Relaxed structures: amorphous Hf0.7Sc0.3O1.35N0.34 on GaN

The learned potential PET-MAD made the insulator by melting and quenching. DFT then relaxed each cell, the stacks only partly.

A periodic stack with two interfaces, and hydrogen caps where the channel is cut (Ga120H18Hf28N134O62Sc12), relaxed in r2SCAN:
374
Lattice="9.5674 5.5237 0 -9.5674 5.5237 0 0 0 44.4689" pbc="T T T"
Ga -4.786 2.777 0.005
Ga 1.583 2.757 0.004
Ga -6.374 5.483 -0.004
Ga -3.201 5.514 0.04
Ga -0.031 5.524 0.026
Ga 3.222 5.533 0.024
Ga -1.629 8.318 0.013
Ga -4.772 8.266 0.147
N 0.003 1.834 0.636
N -1.609 4.581 0.639
N 1.6 4.608 0.606
N 7.975 4.635 0.617
N -6.394 7.333 0.642
N -0.032 7.381 0.637
N 3.191 7.379 0.638
N 6.372 7.364 0.614
N 1.598 10.102 0.61
N -4.79 4.601 0.652
N 4.786 4.595 0.68
N -3.184 7.343 0.696
Ga -3.187 1.844 2.572
Ga -0.003 1.839 2.58
Ga -4.786 4.603 2.602
Ga -1.596 4.596 2.586
Ga 1.596 4.604 2.581
Ga 4.784 4.609 2.615
Ga 7.975 4.61 2.582
Ga -6.387 7.356 2.599
Ga -3.182 7.359 2.623
Ga -0.001 7.372 2.579
Ga 3.186 7.374 2.581
Ga 1.593 10.119 2.568
N 0 0 3.237
N -4.784 2.762 3.237
N -1.595 2.762 3.237
N 1.595 2.762 3.237
N 4.784 2.762 3.237
N -6.378 5.524 3.237
N -3.189 5.524 3.237
N 0 5.524 3.237
N 3.189 5.524 3.237
N 6.378 5.524 3.237
N -1.595 8.286 3.237
N 1.595 8.286 3.237
Ga 0 0 5.194
Ga -4.784 2.762 5.194
Ga -1.595 2.762 5.194
Ga 1.595 2.762 5.194
Ga 4.784 2.762 5.194
Ga -6.378 5.524 5.194
Ga -3.189 5.524 5.194
Ga 0 5.524 5.194
Ga 3.189 5.524 5.194
Ga 6.378 5.524 5.194
Ga -1.595 8.286 5.194
Ga 1.595 8.286 5.194
N -3.189 1.841 5.835
N 0 1.841 5.835
N 3.189 1.841 5.835
N -7.973 4.603 5.835
N -4.784 4.603 5.835
N -1.595 4.603 5.835
N 1.595 4.603 5.835
N 4.784 4.603 5.835
N 7.973 4.603 5.835
N -3.189 7.365 5.835
N 0 7.365 5.835
N 3.189 7.365 5.835
Ga -3.189 1.841 7.792
Ga 0 1.841 7.792
Ga 3.189 1.841 7.792
Ga -7.973 4.603 7.792
Ga -4.784 4.603 7.792
Ga -1.595 4.603 7.792
Ga 1.595 4.603 7.792
Ga 4.784 4.603 7.792
Ga 7.973 4.603 7.792
Ga -3.189 7.365 7.792
Ga 0 7.365 7.792
Ga 3.189 7.365 7.792
N 0 0 8.432
N -4.784 2.762 8.432
N -1.595 2.762 8.432
N 1.595 2.762 8.432
N 4.784 2.762 8.432
N -6.378 5.524 8.432
N -3.189 5.524 8.432
N 0 5.524 8.432
N 3.189 5.524 8.432
N 6.378 5.524 8.432
N -1.595 8.286 8.432
N 1.595 8.286 8.432
Ga 0 0 10.389
Ga -4.784 2.762 10.389
Ga -1.595 2.762 10.389
Ga 1.595 2.762 10.389
Ga 4.784 2.762 10.389
Ga -6.378 5.524 10.389
Ga -3.189 5.524 10.389
Ga 0 5.524 10.389
Ga 3.189 5.524 10.389
Ga 6.378 5.524 10.389
Ga -1.595 8.286 10.389
Ga 1.595 8.286 10.389
N -3.189 1.841 11.029
N 0 1.841 11.029
N 3.189 1.841 11.029
N -7.973 4.603 11.029
N -4.784 4.603 11.029
N -1.595 4.603 11.029
N 1.595 4.603 11.029
N 4.784 4.603 11.029
N 7.973 4.603 11.029
N -3.189 7.365 11.029
N 0 7.365 11.029
N 3.189 7.365 11.029
H -3.189 1.841 12.049
H 0 1.841 12.049
H 3.189 1.841 12.049
H -7.973 4.603 12.049
H -1.595 4.603 12.049
H 4.784 4.603 12.049
H -3.189 7.365 12.049
H 0 7.365 12.049
H 3.189 7.365 12.049
H -3.189 1.841 16.009
H 0 1.841 16.009
H 3.189 1.841 16.009
H -7.973 4.603 16.009
H -1.595 4.603 16.009
H 4.784 4.603 16.009
H -3.189 7.365 16.009
H 0 7.365 16.009
H 3.189 7.365 16.009
N -3.189 1.841 17.029
N 0 1.841 17.029
N 3.189 1.841 17.029
N -7.973 4.603 17.029
N -4.784 4.603 17.029
N -1.595 4.603 17.029
N 1.595 4.603 17.029
N 4.784 4.603 17.029
N 7.973 4.603 17.029
N -3.189 7.365 17.029
N 0 7.365 17.029
N 3.189 7.365 17.029
Ga 0 0 17.669
Ga -4.784 2.762 17.669
Ga -1.595 2.762 17.669
Ga 1.595 2.762 17.669
Ga 4.784 2.762 17.669
Ga -6.378 5.524 17.669
Ga -3.189 5.524 17.669
Ga 0 5.524 17.669
Ga 3.189 5.524 17.669
Ga 6.378 5.524 17.669
Ga -1.595 8.286 17.669
Ga 1.595 8.286 17.669
N 0 0 19.626
N -4.784 2.762 19.626
N -1.595 2.762 19.626
N 1.595 2.762 19.626
N 4.784 2.762 19.626
N -6.378 5.524 19.626
N -3.189 5.524 19.626
N 0 5.524 19.626
N 3.189 5.524 19.626
N 6.378 5.524 19.626
N -1.595 8.286 19.626
N 1.595 8.286 19.626
Ga -3.189 1.841 20.266
Ga 0 1.841 20.266
Ga 3.189 1.841 20.266
Ga -7.973 4.603 20.266
Ga -4.784 4.603 20.266
Ga -1.595 4.603 20.266
Ga 1.595 4.603 20.266
Ga 4.784 4.603 20.266
Ga 7.973 4.603 20.266
Ga -3.189 7.365 20.266
Ga 0 7.365 20.266
Ga 3.189 7.365 20.266
N -3.189 1.841 22.223
N 0 1.841 22.223
N 3.189 1.841 22.223
N -7.973 4.603 22.223
N -4.784 4.603 22.223
N -1.595 4.603 22.223
N 1.595 4.603 22.223
N 4.784 4.603 22.223
N 7.973 4.603 22.223
N -3.189 7.365 22.223
N 0 7.365 22.223
N 3.189 7.365 22.223
Ga 0 0 22.863
Ga -4.784 2.762 22.863
Ga -1.595 2.762 22.863
Ga 1.595 2.762 22.863
Ga 4.784 2.762 22.863
Ga -6.378 5.524 22.863
Ga -3.189 5.524 22.863
Ga 0 5.524 22.863
Ga 3.189 5.524 22.863
Ga 6.378 5.524 22.863
Ga -1.595 8.286 22.863
Ga 1.595 8.286 22.863
N 0 0 24.82
N -4.784 2.762 24.82
N -1.595 2.762 24.82
N 1.595 2.762 24.82
N 4.784 2.762 24.82
N -6.378 5.524 24.82
N -3.189 5.524 24.82
N 0 5.524 24.82
N 3.189 5.524 24.82
N 6.378 5.524 24.82
N -1.595 8.286 24.82
N 1.595 8.286 24.82
Ga 3.19 7.366 25.433
Ga -3.178 1.838 25.485
Ga -0.001 1.841 25.487
Ga -7.968 4.616 25.476
Ga -4.787 4.607 25.471
Ga -1.595 4.603 25.455
Ga 1.592 4.6 25.466
Ga 4.784 4.607 25.465
Ga 7.975 4.611 25.479
Ga -6.381 7.359 25.479
Ga -3.188 7.359 25.465
Ga -0.003 7.37 25.46
N -7.954 4.644 27.424
N -4.781 4.597 27.414
N -1.584 4.611 27.388
N 1.578 4.599 27.427
N 4.774 4.613 27.417
N 7.981 4.63 27.436
N -3.192 7.344 27.414
N -6.382 7.361 27.436
N -0.002 7.393 27.409
N 3.196 7.369 27.352
N -3.151 1.833 27.459
N 0.004 1.844 27.453
Ga -0.014 5.548 28.018
Ga 3.163 5.542 28.024
Ga -4.779 8.285 27.994
Ga 1.622 8.311 27.974
Ga 4.784 8.272 27.993
Ga -1.573 2.801 28.092
Ga 1.597 2.769 28.073
Ga -9.556 5.521 28.095
Ga -3.181 5.501 28.055
Ga 6.379 5.506 28.101
Ga -1.602 8.299 28.059
Ga -6.343 5.519 28.159
O 3.01 5.782 29.843
O 4.811 8.123 29.833
O 1.663 8.41 29.802
O -1.903 8.462 29.834
O 4.723 2.733 29.879
O -1.298 2.997 29.94
O -3.1 5.187 29.881
O -0.104 5.678 29.873
O 1.634 2.658 29.961
O 6.109 5.346 29.961
O -9.425 5.588 29.987
N -6.235 5.497 30.077
Sc 0.098 1.829 30.999
Hf 4.578 6.403 30.964
Sc 1.283 6.757 30.956
Hf -6.382 7.333 31.033
Hf -3.334 8.956 31.013
Sc -4.674 4.245 31.051
Hf -1.492 4.747 31.078
Hf 1.626 10.068 31.102
O 2.891 6.753 32.146
O 0.676 8.538 32.112
O 5.11 4.803 32.232
N -7.92 6.424 32.211
O 5.238 7.845 32.348
O -6.332 4.154 32.433
O -0.952 3.111 32.474
N -3.145 4.813 32.468
O -2.283 7.923 32.487
O -0.195 5.834 32.56
N -5.073 7.549 32.67
O 2.198 3.931 32.881
Hf -3.428 6.522 33.533
Hf -2.787 2.903 33.555
Hf -0.467 7.803 33.559
Hf 4.008 3.944 33.664
Sc 0.47 4.082 33.742
Hf 3.335 7.928 33.693
Hf -6.774 6.037 34.03
O 7.08 6.57 34.329
O -0.992 9.534 34.508
O 3.53 5.934 34.747
O 1.423 7.681 34.706
O -6.379 4.1 34.922
O 5.053 8.021 34.879
O 0.013 2.408 35.044
O -4.773 6.003 34.972
O 2.99 2.397 35.07
O -8.356 5.551 35.096
N -1.901 7.001 35.063
Sc -0.784 0.514 35.235
O -2.599 4.129 35.154
N 5.46 4.118 35.41
N 0.517 4.919 35.728
Hf 5.662 6.273 36.004
Hf -4.602 4.234 36.08
Hf -2.154 8.797 36.097
Sc 1.472 9.267 36.071
Hf -1.451 5.406 36.342
Hf 2.238 5.916 36.326
Hf 4.192 2.902 36.621
Hf 0.824 2.993 36.779
N 7.479 6.269 37.058
N -0.433 9.406 37.175
O -4.171 2.605 37.365
N 2.601 3.974 37.356
O -6.311 4.264 37.445
O -3.34 5.131 37.414
O 4.076 6.072 37.532
N 1.798 7.54 37.588
O -3.465 8.328 37.609
O 1.158 1.086 37.771
O -0.814 3.642 37.847
O -5.416 6.814 37.843
N -1.241 6.549 38.035
Sc -2.45 2.391 38.498
Sc 9.054 5.599 38.465
Hf 3.668 7.935 38.602
Hf 0.097 8.01 38.603
Hf -6.74 5.742 38.812
Hf -3.411 6.665 38.771
Sc 3.329 4.767 39.301
Sc -0.515 5.035 39.419
O -1.15 1.515 39.773
O 0.358 9.726 39.812
O -4.008 2.685 40.044
O -6.438 4.017 40.053
O 1.354 4.634 40.111
O -2.436 5.079 40.204
O 5.461 5.217 40.151
O -4.98 6.066 40.202
N 3.168 6.709 40.188
O -2.712 7.859 40.287
O 4.017 3.17 40.37
O -0.057 6.857 40.372
O -7.763 6.483 40.45
Hf -4.245 4.435 41.235
Hf 5.905 3.685 41.42
Hf 4.865 6.681 41.414
Sc -0.1 1.766 41.548
Hf 1.564 9.897 41.49
Hf 1.604 6.288 41.554
Hf -6.331 7.362 41.632
Sc -1.704 6.643 41.709
O -6.298 5.416 42.545
N 1.55 8.187 42.484
O -1.427 2.618 42.597
O 1.653 2.589 42.604
O -4.666 2.901 42.598
O 6.094 5.418 42.623
O -9.345 5.532 42.571
O -3.246 5.514 42.645
O 3.299 5.728 42.641
O -0.095 5.666 42.66
O -2.034 8.37 42.675
O -4.84 8.195 42.769
Ga -1.594 2.752 44.398
Ga -9.551 5.524 44.442
Ga 1.576 8.25 44.367
Ga 6.365 5.523 44.458

A periodic stack with two interfaces, and hydrogen caps where the channel is cut (Ga120H18Hf28N134O62Sc12), relaxed in r2SCAN:
374
Lattice="9.5674 5.5237 0 -9.5674 5.5237 0 0 0 44.3879" pbc="T T T"
Ga 1.65 2.758 0.043
Ga 6.433 5.544 0.015
Ga 0.009 0.036 0.111
Ga -1.629 2.812 0.079
Ga 1.616 8.274 0.114
N 0.004 1.889 0.637
N -4.737 4.579 0.596
N -1.577 4.642 0.649
N 1.615 4.606 0.633
N 4.801 4.609 0.579
N 0.011 7.328 0.632
N -3.163 7.375 0.624
N -3.204 1.85 0.658
N -7.964 4.614 0.662
N 3.2 7.344 0.668
N -6.33 7.357 0.661
N -1.574 10.128 0.681
Ga 0.002 1.853 2.606
Ga -7.966 4.609 2.608
Ga -4.775 4.599 2.559
Ga -1.592 4.617 2.594
Ga 1.595 4.61 2.583
Ga 4.783 4.602 2.564
Ga -6.366 7.363 2.592
Ga -3.188 7.367 2.58
Ga -0.004 7.354 2.583
Ga 3.197 7.361 2.606
Ga 6.368 7.367 2.598
Ga -1.596 10.123 2.611
N 0 0 3.237
N -4.784 2.762 3.237
N -1.595 2.762 3.237
N 1.595 2.762 3.237
N 4.784 2.762 3.237
N -6.378 5.524 3.237
N -3.189 5.524 3.237
N 0 5.524 3.237
N 3.189 5.524 3.237
N 6.378 5.524 3.237
N -1.595 8.286 3.237
N 1.595 8.286 3.237
Ga 0 0 5.194
Ga -4.784 2.762 5.194
Ga -1.595 2.762 5.194
Ga 1.595 2.762 5.194
Ga 4.784 2.762 5.194
Ga -6.378 5.524 5.194
Ga -3.189 5.524 5.194
Ga 0 5.524 5.194
Ga 3.189 5.524 5.194
Ga 6.378 5.524 5.194
Ga -1.595 8.286 5.194
Ga 1.595 8.286 5.194
N -3.189 1.841 5.835
N 0 1.841 5.835
N 3.189 1.841 5.835
N -7.973 4.603 5.835
N -4.784 4.603 5.835
N -1.595 4.603 5.835
N 1.595 4.603 5.835
N 4.784 4.603 5.835
N 7.973 4.603 5.835
N -3.189 7.365 5.835
N 0 7.365 5.835
N 3.189 7.365 5.835
Ga -3.189 1.841 7.791
Ga 0 1.841 7.791
Ga 3.189 1.841 7.791
Ga -7.973 4.603 7.791
Ga -4.784 4.603 7.791
Ga -1.595 4.603 7.791
Ga 1.595 4.603 7.791
Ga 4.784 4.603 7.791
Ga 7.973 4.603 7.791
Ga -3.189 7.365 7.791
Ga 0 7.365 7.791
Ga 3.189 7.365 7.791
N 0 0 8.432
N -4.784 2.762 8.432
N -1.595 2.762 8.432
N 1.595 2.762 8.432
N 4.784 2.762 8.432
N -6.378 5.524 8.432
N -3.189 5.524 8.432
N 0 5.524 8.432
N 3.189 5.524 8.432
N 6.378 5.524 8.432
N -1.595 8.286 8.432
N 1.595 8.286 8.432
Ga 0 0 10.389
Ga -4.784 2.762 10.389
Ga -1.595 2.762 10.389
Ga 1.595 2.762 10.389
Ga 4.784 2.762 10.389
Ga -6.378 5.524 10.389
Ga -3.189 5.524 10.389
Ga 0 5.524 10.389
Ga 3.189 5.524 10.389
Ga 6.378 5.524 10.389
Ga -1.595 8.286 10.389
Ga 1.595 8.286 10.389
N -3.189 1.841 11.029
N 0 1.841 11.029
N 3.189 1.841 11.029
N -7.973 4.603 11.029
N -4.784 4.603 11.029
N -1.595 4.603 11.029
N 1.595 4.603 11.029
N 4.784 4.603 11.029
N 7.973 4.603 11.029
N -3.189 7.365 11.029
N 0 7.365 11.029
N 3.189 7.365 11.029
H -3.189 1.841 12.049
H 0 1.841 12.049
H 3.189 1.841 12.049
H -7.973 4.603 12.049
H -1.595 4.603 12.049
H 4.784 4.603 12.049
H -3.189 7.365 12.049
H 0 7.365 12.049
H 3.189 7.365 12.049
H -3.189 1.841 16.009
H 0 1.841 16.009
H 3.189 1.841 16.009
H -7.973 4.603 16.009
H -1.595 4.603 16.009
H 4.784 4.603 16.009
H -3.189 7.365 16.009
H 0 7.365 16.009
H 3.189 7.365 16.009
N -3.189 1.841 17.029
N 0 1.841 17.029
N 3.189 1.841 17.029
N -7.973 4.603 17.029
N -4.784 4.603 17.029
N -1.595 4.603 17.029
N 1.595 4.603 17.029
N 4.784 4.603 17.029
N 7.973 4.603 17.029
N -3.189 7.365 17.029
N 0 7.365 17.029
N 3.189 7.365 17.029
Ga 0 0 17.669
Ga -4.784 2.762 17.669
Ga -1.595 2.762 17.669
Ga 1.595 2.762 17.669
Ga 4.784 2.762 17.669
Ga -6.378 5.524 17.669
Ga -3.189 5.524 17.669
Ga 0 5.524 17.669
Ga 3.189 5.524 17.669
Ga 6.378 5.524 17.669
Ga -1.595 8.286 17.669
Ga 1.595 8.286 17.669
N 0 0 19.626
N -4.784 2.762 19.626
N -1.595 2.762 19.626
N 1.595 2.762 19.626
N 4.784 2.762 19.626
N -6.378 5.524 19.626
N -3.189 5.524 19.626
N 0 5.524 19.626
N 3.189 5.524 19.626
N 6.378 5.524 19.626
N -1.595 8.286 19.626
N 1.595 8.286 19.626
Ga -3.189 1.841 20.266
Ga 0 1.841 20.266
Ga 3.189 1.841 20.266
Ga -7.973 4.603 20.266
Ga -4.784 4.603 20.266
Ga -1.595 4.603 20.266
Ga 1.595 4.603 20.266
Ga 4.784 4.603 20.266
Ga 7.973 4.603 20.266
Ga -3.189 7.365 20.266
Ga 0 7.365 20.266
Ga 3.189 7.365 20.266
N -3.189 1.841 22.223
N 0 1.841 22.223
N 3.189 1.841 22.223
N -7.973 4.603 22.223
N -4.784 4.603 22.223
N -1.595 4.603 22.223
N 1.595 4.603 22.223
N 4.784 4.603 22.223
N 7.973 4.603 22.223
N -3.189 7.365 22.223
N 0 7.365 22.223
N 3.189 7.365 22.223
Ga 0 0 22.863
Ga -4.784 2.762 22.863
Ga -1.595 2.762 22.863
Ga 1.595 2.762 22.863
Ga 4.784 2.762 22.863
Ga -6.378 5.524 22.863
Ga -3.189 5.524 22.863
Ga 0 5.524 22.863
Ga 3.189 5.524 22.863
Ga 6.378 5.524 22.863
Ga -1.595 8.286 22.863
Ga 1.595 8.286 22.863
N 0 0 24.82
N -4.784 2.762 24.82
N -1.595 2.762 24.82
N 1.595 2.762 24.82
N 4.784 2.762 24.82
N -6.378 5.524 24.82
N -3.189 5.524 24.82
N 0 5.524 24.82
N 3.189 5.524 24.82
N 6.378 5.524 24.82
N -1.595 8.286 24.82
N 1.595 8.286 24.82
Ga -0.005 1.841 25.444
Ga -1.598 4.608 25.441
Ga -7.976 4.606 25.476
Ga -4.789 4.593 25.48
Ga 1.596 4.61 25.457
Ga 4.775 4.604 25.481
Ga 7.967 4.606 25.472
Ga -6.376 7.363 25.479
Ga -3.189 7.375 25.463
Ga -0.002 7.371 25.463
Ga 3.197 7.362 25.489
Ga 6.364 7.364 25.468
N -0.038 1.849 27.383
N 3.174 1.842 27.449
N -4.805 4.593 27.429
N -1.636 4.624 27.377
N 1.559 4.614 27.388
N 4.74 4.597 27.428
N 7.946 4.612 27.424
N -3.194 7.403 27.42
N -0.015 7.389 27.414
N 3.189 7.359 27.442
N 6.338 7.359 27.406
N 1.563 10.141 27.439
Ga -0.038 0.023 28.048
Ga -1.645 2.775 27.96
Ga 1.546 2.776 27.991
Ga -0.047 5.523 28.014
Ga -3.224 5.555 27.994
Ga 1.592 8.288 28.018
Ga 4.773 2.771 28.069
Ga -6.392 5.524 28.099
Ga 3.137 5.507 28.122
Ga 6.347 5.521 28.069
Ga -1.59 8.309 28.071
Ga 4.78 8.28 28.17
O 1.422 2.761 29.838
O -1.691 2.889 29.808
O -0.073 5.664 29.829
O -0.228 0.182 29.893
O -6.41 5.287 29.915
O 6.15 5.522 29.887
O -3.236 5.714 29.851
O 1.687 8.211 29.921
N 3.02 5.418 30.049
O -4.772 8.205 29.977
O -1.638 8.398 29.96
N 4.797 8.252 30.116
Sc -0.183 2.063 30.836
Sc 3.024 3.41 30.901
Sc -2.97 3.984 30.918
Hf 4.731 6.291 30.931
Hf 1.3 6.393 30.935
Hf -3.156 7.48 31.016
Hf 3.111 9.25 31.013
Sc -0.698 9.843 31.252
O -2.466 5.743 32.191
O 1.338 9.77 32.153
O -1.377 3.393 32.344
O -2.428 9.19 32.303
O -0.621 0.724 32.415
O 2.115 2.119 32.408
O 1.161 4.905 32.385
O -0.02 7.189 32.501
N 3.04 7.345 32.452
O -4.694 4.129 32.552
N 4.117 4.335 32.605
O -4.544 7.21 32.606
O 5.929 6.64 32.653
Hf -0.739 5.26 33.224
Sc -8.35 5.947 33.392
Hf 6.026 4.694 33.595
Sc 2.698 5.481 33.66
Hf -3.978 5.673 33.715
Sc 1.292 8.233 33.682
Hf 3.508 2.645 33.777
Hf 4.67 7.913 33.756
Hf -1.461 1.969 33.932
O -6.452 6.246 34.476
O -2.207 5.865 34.722
O -3.158 2.694 34.84
O -0.572 3.892 34.775
N 0.961 9.891 34.839
O 0.126 1.347 34.924
O 5.379 3.154 34.913
O 2.374 3.827 34.894
O 4.377 6.241 34.947
O 1.34 6.415 34.95
N 7.273 5.637 34.979
O 3.191 8.573 35.05
O -4.521 4.934 35.492
Hf -6.793 4.849 35.877
Hf -0.526 10.677 36.049
Hf 0.826 4.279 36.206
Sc 6.122 6.832 36.401
Hf 2.708 7.098 36.472
Hf -2.681 5.049 36.61
Hf -3.597 8.624 36.828
O -1.653 9.239 37.212
O 2.309 5.292 37.27
O -8.361 5.406 37.325
O -0.577 5.445 37.321
O 0.972 2.872 37.498
O -3.072 3.204 37.525
N -3.488 6.676 37.477
O -1.227 0.859 37.606
O 4.374 7.162 37.613
N 1.493 8.134 37.656
O 4.119 2.987 37.816
O -5.912 4.83 37.769
O 5.668 4.991 37.768
Hf -5.318 6.628 38.538
Hf 3.608 4.908 38.786
Hf 0.351 6.703 38.821
Hf 0.457 1.611 38.857
Hf 7.439 5.003 38.931
Hf 1.978 9.761 38.912
Hf -4.022 2.504 39.222
N -7.25 6.428 39.623
N 1.802 5.805 39.883
N 6.937 6.685 39.918
O -0.301 10.611 39.987
O -1.322 6.483 40.131
O 3.645 8.877 40.052
O 4.402 6.254 40.175
O 1.045 8.341 40.199
O -3.114 9.187 40.203
O -3.249 3.995 40.275
O 3.429 3.683 40.386
O -4.587 6.544 40.384
N -0.143 2.836 40.459
Sc -1.493 4.459 41.229
Hf 2.817 7.294 41.201
Hf -2.776 7.423 41.233
Sc 1.513 4.281 41.332
Hf -6.369 7.19 41.417
Hf -1.389 1.357 41.496
Sc 5.088 4.755 41.544
Sc -4.749 4.48 41.618
Hf 0.097 9.32 41.723
O 0.058 5.118 42.482
N -6.249 5.55 42.495
O -3.025 5.618 42.453
O 3.154 5.581 42.468
O 4.443 8.206 42.489
O -4.576 8.316 42.456
N -1.446 8.344 42.474
O -0.096 0.092 42.617
O 1.972 2.756 42.614
O -1.888 2.902 42.626
O 6.543 5.678 42.561
O 1.59 8.284 42.64
Ga -6.358 5.51 44.336
Ga 0.023 5.495 44.308
Ga 4.764 8.244 44.33
Ga -3.151 5.548 44.362
Ga 3.186 5.53 44.363
Ga -4.751 8.273 44.352
Ga -1.565 8.293 44.358
